Relaxed structures from a DFT study of these cases:
- an In vacancy near the interface of amorphous HfO2 on amorphous In3GaZn2O8
- an In vacancy with added 3 H near the interface of amorphous HfO2 on amorphous In3GaZn2O8

They can include metastable forms and reference structures, such as a clean host or a free molecule. Learned potentials proposed many of the starting structures, and made any amorphous part.

A periodic cell (Ga10H3Hf40In29O160Zn20, charge +3, net moment 1 μB), relaxed in r2SCAN:
262
Lattice="11 0 0 0 11 0 0 0 26.6804" pbc="T T T"
O 4.333 5.72 0.34
In 1.711 9.233 0.255
O 5.057 0.003 0.515
Ga 0.827 4.07 0.741
O 3.456 8.242 0.739
In 9.617 1.821 0.946
O 10.51 5.389 0.931
Zn 5.038 1.876 1.045
O 0.393 7.779 1.143
O 6.971 5.286 1.435
Zn 6.893 7.373 1.408
O 7.404 9.626 1.475
O 8.841 7.325 1.597
In 9.587 9.384 1.793
In 1.867 0.942 1.934
O 0.555 2.601 1.914
In 4.851 9.487 1.942
O 0.671 10.21 1.9
O 1.921 5.021 2.015
In 3.638 6.492 2.113
Zn 7.184 0.423 2.171
In 8.858 5.251 2.319
O 3.54 2.155 2.37
Zn 5.881 4.104 2.447
Ga 0.708 6.434 2.408
O 9.195 0.405 2.493
O 6.356 2.25 2.528
O 9.094 3.187 2.77
O 5.381 7.596 2.775
O 3.119 10.411 2.918
Zn 2.987 3.767 3.27
O 2.093 7.305 3.326
O 4.559 4.998 3.495
O 5.788 10.69 3.527
O 10.501 5.872 3.687
In 1.523 9.236 3.655
Zn 4.266 0.876 3.751
Zn 7.707 2.351 3.945
In 10.944 3.406 3.939
O 10.238 9.075 3.905
O 0.638 1.297 4.248
O 7.883 5.64 4.221
In 9.936 0.116 4.51
In 5.772 6.561 4.633
In 9.245 7.362 4.689
O 1.84 3.797 4.834
O 8.003 0.649 5.002
O 7.279 8.047 5.043
In 6.622 9.93 5.293
O 3.526 1.43 5.41
O 9.757 3.65 5.638
O 7.024 3.051 5.664
O 3.84 6.902 5.684
O 1.839 9.313 5.714
Ga 8.069 4.606 5.778
In 1.543 1.373 6.139
In 2.611 5.241 6.106
O 6.277 5.41 6.304
Ga 3.335 8.485 6.438
O 4.712 9.742 6.35
O 10.686 0.104 6.545
O 9.957 7.963 6.587
Ga 4.248 0.482 6.802
Zn 5.416 3.612 6.81
Zn 0.344 9.264 6.948
In 7.594 1.428 6.974
O 7.329 10.363 7.248
O 0.92 5.513 7.271
O 5.522 1.641 7.434
O 8.758 5.371 7.424
O 3.76 4.282 7.537
In 10.502 3.978 7.636
O 2.717 0.434 7.821
O 0.826 2.322 7.924
Zn 6.665 6.022 8.039
Ga 9.26 7.059 7.964
O 9.023 2.372 8.112
O 2.724 8.16 8.2
In 10.334 0.668 8.538
Zn 1.413 6.76 8.591
O 5.139 7.297 8.828
O 6.29 4.308 8.949
O 7.668 7.488 8.89
O 0.504 9.74 8.932
In 6.895 9.553 9.052
Zn 2.137 2.017 9.32
In 2.701 9.947 9.341
Zn 5.371 1.324 9.406
O 10.568 7.113 9.365
In 4.272 4.512 9.565
O 8.926 10.11 9.679
O 4.875 10.411 9.658
O 7.215 1.369 9.763
In 7.973 3.422 9.796
O 9.992 4.315 9.8
O 3.971 2.494 9.885
O 4.989 6.722 10.05
O 2.466 5.845 10.117
Ga 10.284 8.919 10.162
H 3.057 6.591 10.286
O 10.413 1.181 10.524
O 2.354 0.472 10.721
Ga 9.8 5.939 10.809
H 3.809 8.152 11.023
O 1.653 3.062 11.121
O 6.552 9.114 11.134
In 8.45 0.63 11.241
O 7.985 5.346 11.258
In 7.089 7.171 11.266
O 9.191 7.746 11.335
O 3.347 8.914 11.415
In 10.626 3.03 11.62
Ga 5.073 10.146 11.593
Zn 0.778 0.351 11.799
O 8.528 2.746 11.798
O 0.149 9.454 11.829
In 3.544 1.959 11.915
O 4.05 4.204 11.955
In 2.023 4.87 12.099
O 5.42 0.906 12.235
O 10.907 5.34 12.172
H 4.492 7.146 12.415
O 5.351 6.797 12.702
In 1.522 8.322 12.895
Zn 8.05 4.224 12.968
O 8.209 10.636 13.026
O 10.844 1.436 13.115
In 9.284 8.818 13.161
Ga 4.904 5.046 13.318
O 2.523 6.549 13.304
O 2.628 1.01 13.547
O 5.126 9.82 13.56
O 6.359 4.099 13.786
O 1.193 3.903 13.905
O 7.754 7.603 13.882
O 10.788 7.578 13.917
Zn 5.98 8.161 14.158
Hf 6.311 0.442 14.255
O 9.246 4.618 14.404
Hf 0.028 5.614 14.411
Zn 3.386 10.431 14.433
Zn 9.753 0.699 14.681
Hf 1.168 2.013 14.701
O 2.337 8.776 14.737
O 4.278 5.262 15.033
O 5.208 1.936 15.09
O 0.46 10.89 15.326
O 8.018 0.479 15.381
Zn 8.28 6.723 15.539
Hf 3.154 6.984 15.466
O 10.411 2.401 15.635
O 4.931 7.954 15.714
Hf 5.834 3.906 15.811
O 1.496 5.881 15.881
O 5.737 10.69 16.068
O 2.446 2.402 16.213
O 10.009 5.986 16.24
O 3.048 10.77 16.329
O 7.501 2.835 16.369
Hf 9.28 3.889 16.437
O 6.937 5.491 16.359
Hf 1.32 9.742 16.714
Hf 4.314 1.222 16.869
O 7.664 7.988 16.983
Hf 7.818 0.97 17.344
O 4.646 3.41 17.338
O 2.503 7.842 17.307
Hf 5.821 8.957 17.257
O 10.803 8.302 17.38
O 0.128 4.116 17.58
O 9.492 10.713 17.644
Hf 0.64 6.428 17.705
Hf 2.01 3.33 17.921
O 9.239 2.109 18.248
O 8.63 4.677 18.194
O 5.949 1.282 18.268
Hf 9.041 8.832 18.331
Hf 7.08 6.035 18.351
O 5.318 7.402 18.442
O 4.491 9.93 18.528
O 7.226 10.058 18.502
O 1.272 10.687 18.481
O 3.354 1.882 18.67
O 2.178 5.189 18.726
O 0.886 2.152 19.127
Hf 10.476 0.579 19.254
O 5.987 4.811 19.319
Hf 3.603 8.166 19.41
Hf 5.235 3.004 19.453
Hf 10.047 3.701 19.452
O 10.669 5.877 19.505
O 8.341 7.216 19.474
O 1.481 7.722 19.737
O 10.01 9.507 19.987
Hf 2.495 0.682 20.105
Hf 5.902 10.722 20.06
O 6.827 2.416 20.485
O 4.512 1.049 20.724
O 9.812 1.963 20.71
O 8.686 4.521 20.715
Hf 1.523 5.787 20.664
O 3.622 6.586 20.665
O 2.707 9.713 20.738
O 5.077 9.056 20.914
O 0.627 0.194 21.013
O 0.474 4.006 21.043
O 4.288 3.696 21.134
Hf 9.28 6.36 21.155
Hf 0.692 9.079 21.206
O 7.343 10.665 21.386
O 2.29 1.938 21.718
O 0.094 6.985 21.88
Hf 7.488 3.466 21.988
Hf 0.305 2.149 22.096
O 8.01 7.618 22.09
Hf 4.399 5.495 22.229
O 6.411 5.188 22.387
O 2.256 5.639 22.546
Hf 3.896 9.131 22.609
Hf 4.141 2.155 22.66
Hf 8.196 9.528 22.679
O 1.953 8.561 22.826
O 10.209 9.402 22.798
O 4.181 0.033 23.115
O 8.861 5.373 23.079
O 6.185 2.351 23.244
O 8.889 2.611 23.279
O 4.799 7.364 23.279
O 4.027 4.051 23.623
O 0.591 0.673 23.725
O 0.433 3.255 23.819
Hf 7.254 6.577 23.807
Hf 1.343 6.863 23.841
O 7.267 8.635 24.278
O 8.603 10.916 24.273
Hf 9.714 4.205 24.547
O 3.207 1.838 24.565
Hf 7.506 1.704 24.686
Hf 10.499 10.248 24.697
O 6.123 0.179 24.922
O 10.926 5.902 24.918
O 3.735 9.189 24.862
O 5.748 5.785 25.002
O 2.793 6.292 25.064
O 0.572 8.494 25.244
Hf 4.117 0.113 25.258
Hf 1.164 1.896 25.265
O 8.046 3.496 25.506
O 8.399 6.246 25.504
Hf 3.854 4.298 25.597
Hf 4.476 7.366 25.593
Hf 7.27 9.873 26.07
O 10.833 0.568 26.207
O 10.594 3.124 26.201
O 9.281 9.14 26.226
O 5.306 3.131 26.323
O 2.171 3.492 26.301
Zn 6.758 4.679 26.302
Hf 10.023 7.108 26.358
O 2.371 0.29 26.502
O 6.018 8.284 26.569
O 7.899 0.951 26.671

A periodic cell (Ga10H3Hf40In29O160Zn20), relaxed in r2SCAN:
262
Lattice="11 0 0 0 11 0 0 0 26.6804" pbc="T T T"
O 4.337 5.749 0.328
In 1.711 9.258 0.267
O 5.054 0.015 0.519
Ga 0.827 4.083 0.75
O 3.461 8.27 0.727
O 10.498 5.396 0.917
In 9.617 1.835 0.958
Zn 5.044 1.879 1.091
O 0.388 7.791 1.131
O 6.994 5.301 1.424
Zn 6.891 7.389 1.422
O 7.406 9.656 1.48
O 8.838 7.34 1.592
In 9.599 9.39 1.795
O 0.571 2.613 1.923
O 0.687 10.218 1.909
In 1.871 0.956 1.995
O 1.928 5.053 1.988
In 4.847 9.511 1.962
In 3.641 6.51 2.106
Zn 7.202 0.422 2.261
In 8.869 5.255 2.339
O 3.559 2.157 2.437
Zn 5.912 4.117 2.446
Ga 0.713 6.454 2.408
O 9.218 0.407 2.484
O 6.418 2.276 2.506
O 9.13 3.192 2.778
O 5.371 7.611 2.758
O 3.113 10.411 2.949
Zn 3.01 3.804 3.3
O 2.098 7.34 3.292
O 4.586 5.018 3.455
O 5.773 10.713 3.541
O 10.49 5.913 3.671
In 1.518 9.246 3.708
Zn 4.227 0.853 3.855
O 10.244 9.083 3.891
Zn 7.728 2.413 3.973
In 10.98 3.385 3.996
O 7.864 5.61 4.232
O 0.681 1.274 4.272
In 9.934 0.124 4.517
In 5.741 6.567 4.655
In 9.214 7.368 4.665
O 1.844 3.939 4.801
O 7.255 8.077 4.898
O 7.993 0.674 4.956
In 6.622 9.937 5.32
O 3.497 1.348 5.517
O 9.757 3.65 5.648
O 7.019 3.063 5.69
O 3.813 6.899 5.657
Ga 8.046 4.631 5.841
O 1.825 9.281 5.768
In 1.53 1.151 6.242
In 2.594 5.254 6.239
O 6.264 5.458 6.34
O 4.726 9.71 6.318
O 10.637 0.051 6.525
O 9.856 7.95 6.548
Ga 3.346 8.463 6.509
Ga 4.239 0.397 6.936
Zn 5.449 3.55 6.874
In 7.614 1.412 6.973
Zn 0.285 9.181 6.978
O 7.433 10.342 7.218
O 8.745 5.323 7.446
O 0.961 5.537 7.447
O 5.551 1.554 7.467
O 3.802 4.221 7.535
In 10.53 3.973 7.664
O 2.707 0.248 7.916
O 0.851 2.261 7.94
Ga 9.096 7.069 7.93
O 9.056 2.316 8.106
Zn 6.441 5.99 8.142
O 2.939 8.016 8.257
In 10.326 0.571 8.586
O 7.481 7.557 8.77
O 0.508 9.746 8.847
O 6.321 4.093 8.862
Zn 1.423 6.825 8.911
In 7.012 9.721 9.126
Zn 2.179 1.756 9.303
O 10.352 7.011 9.258
H 4.474 7.108 9.412
Zn 5.396 1.247 9.487
In 4.315 4.425 9.604
H 1.778 4.575 9.603
O 4.914 10.319 9.63
O 7.272 1.166 9.742
O 5.141 6.451 9.694
In 2.671 9.605 9.657
O 9.058 10.033 9.739
In 8.01 3.334 9.783
O 10.028 4.24 9.807
O 3.969 2.4 9.894
O 2.322 5.298 9.957
Ga 10.516 8.793 10.258
O 10.43 1.22 10.537
O 1.282 7.967 10.608
O 2.327 0.371 10.76
Ga 9.785 5.922 10.775
In 7.013 7.146 10.991
O 7.944 5.314 11.146
O 1.672 2.95 11.246
O 6.642 9.136 11.19
In 8.545 0.556 11.284
O 9.169 7.678 11.338
In 10.616 3.044 11.638
Ga 5.054 10.042 11.617
O 3.55 8.949 11.713
O 8.487 2.719 11.797
Zn 0.764 0.379 11.863
In 3.526 1.896 11.928
O 4.082 4.207 11.941
In 2.041 4.844 12.102
O 10.899 9.659 12.058
O 5.39 0.851 12.224
O 10.871 5.246 12.159
H 4.549 7.451 12.177
O 5.312 6.925 12.563
In 1.586 8.321 12.662
Zn 8.085 4.284 12.914
In 9.255 8.79 13.129
O 8.122 10.681 13.075
O 10.815 1.5 13.168
Ga 4.918 5.183 13.223
O 2.356 6.463 13.414
O 2.623 1.001 13.596
O 6.386 4.248 13.735
O 5.236 9.855 13.719
O 1.234 3.914 13.948
O 10.82 7.555 13.865
O 7.782 7.658 14.013
Zn 5.979 8.115 14.126
Hf 6.374 0.438 14.212
O 9.264 4.659 14.399
Hf 0.091 5.663 14.386
Zn 3.395 10.368 14.358
Zn 9.78 0.718 14.694
Hf 1.187 2.044 14.698
O 2.284 8.771 14.705
O 4.32 5.328 14.972
O 5.235 1.978 15.053
O 8.074 0.47 15.407
Hf 3.123 6.998 15.403
O 0.481 10.954 15.392
Zn 8.337 6.734 15.564
O 10.438 2.436 15.683
Hf 5.847 3.945 15.729
O 4.908 7.982 15.718
O 1.536 5.862 15.954
O 2.476 2.427 16.225
O 5.848 10.806 16.181
O 7.513 2.857 16.34
O 10.05 6.007 16.255
O 3.12 10.774 16.306
Hf 9.29 3.914 16.403
O 6.954 5.506 16.362
Hf 1.381 9.762 16.665
Hf 4.35 1.276 16.824
O 7.647 7.994 17.027
Hf 5.811 8.985 17.231
Hf 7.79 0.97 17.323
O 4.704 3.451 17.312
O 2.515 7.859 17.334
O 10.809 8.332 17.385
O 0.12 4.134 17.615
Hf 0.646 6.463 17.706
O 9.476 10.722 17.66
Hf 1.999 3.356 17.911
O 8.625 4.684 18.196
O 5.942 1.321 18.306
O 9.226 2.107 18.272
Hf 7.079 6.054 18.337
Hf 9.041 8.847 18.328
O 5.315 7.428 18.451
O 7.224 10.068 18.535
O 1.294 10.698 18.474
O 4.488 9.935 18.553
O 3.368 1.94 18.669
O 2.187 5.194 18.761
O 0.892 2.158 19.126
Hf 10.481 0.589 19.234
O 5.982 4.855 19.345
Hf 5.237 3.041 19.431
Hf 10.03 3.702 19.438
Hf 3.591 8.174 19.367
O 10.669 5.89 19.522
O 8.348 7.221 19.482
O 1.465 7.732 19.748
O 10.007 9.516 19.999
Hf 2.503 0.697 20.07
Hf 5.908 10.743 20.054
O 6.814 2.458 20.505
O 4.509 1.067 20.726
O 9.819 1.96 20.717
O 8.691 4.529 20.729
Hf 1.516 5.794 20.664
O 3.614 6.623 20.679
O 2.717 9.723 20.732
O 5.103 9.083 20.937
O 0.642 0.205 21.006
O 4.282 3.719 21.136
O 0.469 4.011 21.052
Hf 9.283 6.371 21.142
Hf 0.699 9.097 21.195
O 7.343 10.705 21.403
O 2.295 1.947 21.707
O 0.088 6.997 21.899
Hf 7.48 3.496 21.998
Hf 0.314 2.159 22.082
O 8.016 7.633 22.093
Hf 4.392 5.512 22.218
O 6.404 5.217 22.389
Hf 4.139 2.167 22.646
O 2.253 5.648 22.552
Hf 3.904 9.151 22.59
Hf 8.2 9.546 22.669
O 1.956 8.578 22.824
O 10.214 9.419 22.799
O 4.184 0.051 23.117
O 8.85 5.382 23.089
O 6.18 2.373 23.258
O 8.887 2.624 23.282
O 4.799 7.383 23.287
O 4.028 4.067 23.625
O 0.6 0.681 23.731
O 0.428 3.259 23.822
Hf 7.25 6.602 23.805
Hf 1.339 6.884 23.833
O 7.268 8.663 24.271
O 8.608 10.932 24.263
Hf 9.718 4.213 24.544
O 3.203 1.852 24.56
Hf 7.515 1.715 24.683
Hf 10.501 10.259 24.695
O 6.124 0.199 24.927
O 10.921 5.918 24.912
O 3.736 9.213 24.863
O 5.749 5.798 25
O 2.791 6.316 25.061
O 0.575 8.513 25.245
Hf 4.117 0.134 25.262
Hf 1.167 1.902 25.274
O 8.042 3.515 25.501
O 8.39 6.278 25.5
Hf 3.853 4.321 25.597
Hf 4.477 7.391 25.589
Hf 7.272 9.898 26.08
O 10.835 0.574 26.208
O 10.592 3.13 26.206
O 9.279 9.155 26.224
O 2.164 3.516 26.29
Zn 6.751 4.692 26.301
O 5.282 3.15 26.36
Hf 10.018 7.118 26.359
O 2.376 0.321 26.516
O 7.919 0.968 26.65
O 6.031 8.296 26.561

A periodic cell (Ga10H3Hf40In29O160Zn20), relaxed in r2SCAN:
262
Lattice="11 0 0 0 11 0 0 0 26.6804" pbc="T T T"
O 4.33 5.749 0.333
In 1.708 9.258 0.255
O 5.051 0.018 0.505
Ga 0.824 4.093 0.746
O 3.454 8.266 0.722
O 10.493 5.405 0.92
In 9.606 1.848 0.954
Zn 5.049 1.879 1.08
O 0.381 7.801 1.132
O 6.991 5.303 1.423
Zn 6.884 7.388 1.415
O 7.39 9.666 1.476
O 8.83 7.344 1.588
In 9.577 9.399 1.788
O 0.556 2.625 1.914
In 4.85 9.509 1.945
O 0.66 10.243 1.871
In 1.862 0.975 1.958
O 1.922 5.057 1.992
In 3.634 6.512 2.115
Zn 7.193 0.43 2.274
In 8.861 5.262 2.344
O 3.549 2.176 2.407
Zn 5.898 4.115 2.426
Ga 0.707 6.459 2.404
O 9.201 0.418 2.478
O 6.402 2.276 2.518
O 5.367 7.61 2.75
O 9.115 3.2 2.775
O 3.103 10.424 2.892
Zn 3.006 3.804 3.311
O 2.084 7.359 3.285
O 4.586 5.015 3.452
O 5.758 10.712 3.532
In 1.486 9.274 3.64
O 10.487 5.913 3.671
Zn 4.216 0.862 3.806
O 10.224 9.098 3.876
Zn 7.713 2.447 3.991
In 10.969 3.403 3.992
O 0.656 1.292 4.25
O 7.866 5.605 4.25
In 9.911 0.143 4.505
In 5.766 6.561 4.642
In 9.218 7.373 4.666
O 1.839 3.937 4.811
O 7.264 8.094 4.851
O 7.97 0.694 4.96
In 6.62 9.94 5.309
O 3.46 1.371 5.457
O 3.815 6.887 5.593
O 7.012 3.091 5.715
O 9.748 3.63 5.651
O 1.812 9.374 5.68
Ga 8.047 4.652 5.886
In 1.5 1.184 6.211
In 2.613 5.248 6.251
O 4.699 9.717 6.266
O 6.297 5.528 6.378
Ga 3.311 8.469 6.365
O 10.621 0.067 6.505
O 9.882 7.932 6.545
Ga 4.219 0.416 6.842
Zn 5.476 3.574 6.921
Zn 0.295 9.186 6.919
In 7.585 1.413 6.987
O 7.401 10.336 7.215
O 5.519 1.529 7.446
O 8.81 5.318 7.462
O 0.988 5.513 7.464
O 3.826 4.25 7.563
In 10.547 3.974 7.655
O 2.719 0.322 7.888
O 0.841 2.257 7.942
Ga 9.125 7.065 7.946
O 9.033 2.306 8.128
O 2.756 8.08 8.064
Zn 6.25 6.117 8.159
In 10.3 0.576 8.565
O 7.516 7.592 8.732
O 6.346 3.99 8.791
O 0.481 9.773 8.793
Zn 1.469 6.833 8.913
In 7.027 9.72 9.144
Zn 2.161 1.861 9.345
O 10.42 7.035 9.275
Zn 5.348 1.231 9.445
In 2.621 9.702 9.384
In 4.389 4.486 9.642
H 1.814 4.607 9.602
O 7.212 1.004 9.712
O 9.082 10.024 9.749
O 4.804 10.285 9.747
In 8.026 3.386 9.765
O 10.061 4.249 9.806
O 5.269 6.37 9.812
O 3.976 2.433 9.917
O 2.342 5.326 9.984
Ga 10.543 8.808 10.241
O 10.429 1.223 10.52
O 1.431 8.112 10.602
O 2.307 0.325 10.765
Ga 9.798 5.926 10.781
In 6.955 7.058 10.9
O 1.67 2.939 11.213
O 7.997 5.274 11.17
O 6.635 9.081 11.201
In 8.534 0.558 11.265
O 9.158 7.665 11.303
In 10.612 3.049 11.618
Ga 5.167 10.108 11.676
H 2.881 10.249 11.707
Zn 0.709 0.382 11.842
O 8.471 2.694 11.751
In 3.567 1.949 11.955
O 4.067 4.156 12.015
In 2.047 4.843 12.103
H 4.567 7.147 12.135
O 10.865 9.645 12.067
O 10.893 5.251 12.162
O 3.37 9.509 12.189
O 5.438 0.902 12.277
O 5.346 6.837 12.624
In 1.46 8.281 12.726
Zn 8.079 4.252 12.912
In 9.179 8.764 13.086
O 8.136 10.689 13.07
O 10.82 1.52 13.159
Ga 4.936 5.103 13.287
O 2.439 6.496 13.371
O 2.646 1.036 13.586
O 5.359 9.845 13.74
O 6.402 4.166 13.779
O 1.252 3.918 13.943
O 10.761 7.509 13.855
O 7.783 7.604 14.031
Zn 5.992 8.077 14.147
Hf 6.411 0.458 14.25
Zn 3.398 10.316 14.274
O 9.264 4.6 14.401
Hf 0.058 5.618 14.395
Zn 9.803 0.716 14.685
Hf 1.211 2.039 14.696
O 2.224 8.734 14.756
O 4.321 5.295 15.017
O 5.221 1.962 15.097
O 8.111 0.463 15.418
Hf 3.124 6.982 15.414
O 0.504 10.957 15.374
Zn 8.339 6.718 15.593
O 10.461 2.43 15.685
O 4.899 7.982 15.721
Hf 5.844 3.916 15.779
O 1.52 5.859 15.935
O 2.479 2.404 16.237
O 5.892 10.807 16.213
O 10.038 5.97 16.261
O 3.149 10.735 16.251
O 7.51 2.829 16.366
Hf 9.291 3.878 16.424
O 6.95 5.489 16.383
Hf 1.396 9.749 16.64
Hf 4.346 1.233 16.844
O 7.651 7.984 17.032
Hf 5.816 8.973 17.238
Hf 7.794 0.941 17.338
O 4.687 3.439 17.349
O 2.53 7.828 17.352
O 10.818 8.311 17.375
O 0.133 4.122 17.624
Hf 0.651 6.443 17.708
O 9.485 10.704 17.662
Hf 2.014 3.34 17.922
O 8.627 4.667 18.209
O 5.948 1.304 18.328
O 9.243 2.094 18.263
Hf 9.054 8.829 18.329
Hf 7.079 6.041 18.354
O 5.323 7.421 18.459
O 4.485 9.934 18.546
O 7.234 10.049 18.548
O 1.313 10.689 18.462
O 3.37 1.91 18.676
O 2.191 5.187 18.761
O 0.904 2.146 19.134
Hf 10.499 0.575 19.227
Hf 5.237 3.024 19.445
Hf 10.037 3.69 19.445
O 5.986 4.841 19.363
Hf 3.585 8.164 19.362
O 10.671 5.881 19.525
O 8.352 7.211 19.486
O 1.463 7.722 19.751
O 10.017 9.503 19.997
Hf 2.51 0.679 20.077
Hf 5.915 10.737 20.06
O 6.823 2.454 20.512
O 4.516 1.064 20.734
O 9.828 1.945 20.711
O 8.703 4.52 20.739
Hf 1.518 5.786 20.666
O 3.614 6.617 20.678
O 2.722 9.706 20.732
O 5.109 9.081 20.94
O 0.648 0.189 21.004
O 4.276 3.714 21.14
O 0.476 4.002 21.052
Hf 9.285 6.365 21.149
Hf 0.7 9.085 21.199
O 7.351 10.71 21.405
O 2.297 1.937 21.708
O 0.088 6.99 21.903
Hf 7.477 3.5 22.002
Hf 0.318 2.148 22.079
O 8.016 7.632 22.093
Hf 4.39 5.51 22.219
O 6.401 5.221 22.389
Hf 4.138 2.167 22.649
O 2.252 5.646 22.554
Hf 3.906 9.145 22.589
Hf 8.2 9.546 22.669
O 1.956 8.572 22.827
O 10.213 9.417 22.799
O 4.177 0.046 23.114
O 8.844 5.386 23.093
O 6.176 2.377 23.259
O 8.884 2.625 23.279
O 4.8 7.379 23.288
O 4.027 4.069 23.628
O 0.6 0.68 23.726
O 0.427 3.259 23.814
Hf 7.242 6.608 23.806
Hf 1.336 6.881 23.834
O 7.26 8.667 24.269
O 8.605 10.934 24.26
Hf 9.718 4.212 24.539
O 3.202 1.855 24.558
Hf 7.513 1.718 24.68
Hf 10.496 10.264 24.694
O 6.12 0.202 24.917
O 10.916 5.918 24.914
O 3.731 9.21 24.861
O 5.744 5.799 25.004
O 2.787 6.313 25.062
O 0.567 8.513 25.242
Hf 4.112 0.132 25.254
Hf 1.162 1.909 25.268
O 8.043 3.519 25.497
O 8.381 6.288 25.502
Hf 3.854 4.321 25.6
Hf 4.47 7.389 25.593
Hf 7.263 9.906 26.076
O 10.824 0.59 26.198
O 10.591 3.142 26.2
O 9.272 9.162 26.223
O 2.163 3.516 26.291
Zn 6.758 4.699 26.297
O 5.289 3.155 26.357
Hf 10.011 7.122 26.359
O 2.366 0.321 26.499
O 7.911 0.975 26.644
O 6.024 8.302 26.559
